Relaxed crystal structures

PrAuSi (P63/mmc), relaxed in r2SCAN:
{"group": "P6_3/mmc", "cell": {"a": 4.326, "c": 8.394}, "sites": [["Pr", "2a", 0, 0, 0], ["Au", "2c", "1/3", "2/3", 0.25], ["Si", "2d", "1/3", "2/3", 0.75]]}

Ca2Si (P63/mmc), relaxed in r2SCAN:
{"group": "P6_3/mmc", "cell": {"a": 5.069, "c": 6.989}, "sites": [["Ca", "2a", 0, 0, 0], ["Ca", "2c", "1/3", "2/3", 0.25], ["Si", "2d", "1/3", "2/3", 0.75]]}

CaLaSi (P63/mmc), relaxed in r2SCAN:
{"group": "P6_3/mmc", "cell": {"a": 5.183, "c": 7.013}, "sites": [["La", "2a", 0, 0, 0], ["Ca", "2c", "1/3", "2/3", 0.25], ["Si", "2d", "1/3", "2/3", 0.75]]}

CaLaSi (P63/mmc), relaxed in r2SCAN:
{"group": "P6_3/mmc", "cell": {"a": 5.267, "c": 6.728}, "sites": [["Ca", "2a", 0, 0, 0], ["La", "2c", "1/3", "2/3", 0.25], ["Si", "2d", "1/3", "2/3", 0.75]]}

AcMgSi (P63/mmc), relaxed in r2SCAN:
{"group": "P6_3/mmc", "cell": {"a": 4.561, "c": 9.146}, "sites": [["Ac", "2a", 0, 0, 0], ["Mg", "2c", "1/3", "2/3", 0.25], ["Si", "2d", "1/3", "2/3", 0.75]]}

CaMgSi (P63/mmc), relaxed in PBEsol:
{"group": "P6_3/mmc", "cell": {"a": 4.598, "c": 7.219}, "sites": [["Ca", "2a", 0, 0, 0], ["Mg", "2c", "1/3", "2/3", 0.25], ["Si", "2d", "1/3", "2/3", 0.75]]}

AcPtSi (P63/mmc), relaxed in r2SCAN:
{"group": "P6_3/mmc", "cell": {"a": 4.261, "c": 9.145}, "sites": [["Ac", "2a", 0, 0, 0], ["Pt", "2c", "1/3", "2/3", 0.25], ["Si", "2d", "1/3", "2/3", 0.75]]}

CaCdSi (P63/mmc), relaxed in PBEsol:
{"group": "P6_3/mmc", "cell": {"a": 4.475, "c": 7.759}, "sites": [["Ca", "2a", 0, 0, 0], ["Cd", "2c", "1/3", "2/3", 0.25], ["Si", "2d", "1/3", "2/3", 0.75]]}

CaCuSi (P63/mmc), relaxed in r2SCAN:
{"group": "P6_3/mmc", "cell": {"a": 4.007, "c": 8.666}, "sites": [["Ca", "2a", 0, 0, 0], ["Cu", "2c", "1/3", "2/3", 0.25], ["Si", "2d", "1/3", "2/3", 0.75]]}

CaAcSi (P63/mmc), relaxed in r2SCAN:
{"group": "P6_3/mmc", "cell": {"a": 5.255, "c": 7.426}, "sites": [["Ac", "2a", 0, 0, 0], ["Ca", "2c", "1/3", "2/3", 0.25], ["Si", "2d", "1/3", "2/3", 0.75]]}

LaMgSi (P63/mmc), relaxed in r2SCAN:
{"group": "P6_3/mmc", "cell": {"a": 4.526, "c": 8.538}, "sites": [["La", "2a", 0, 0, 0], ["Mg", "2c", "1/3", "2/3", 0.25], ["Si", "2d", "1/3", "2/3", 0.75]]}
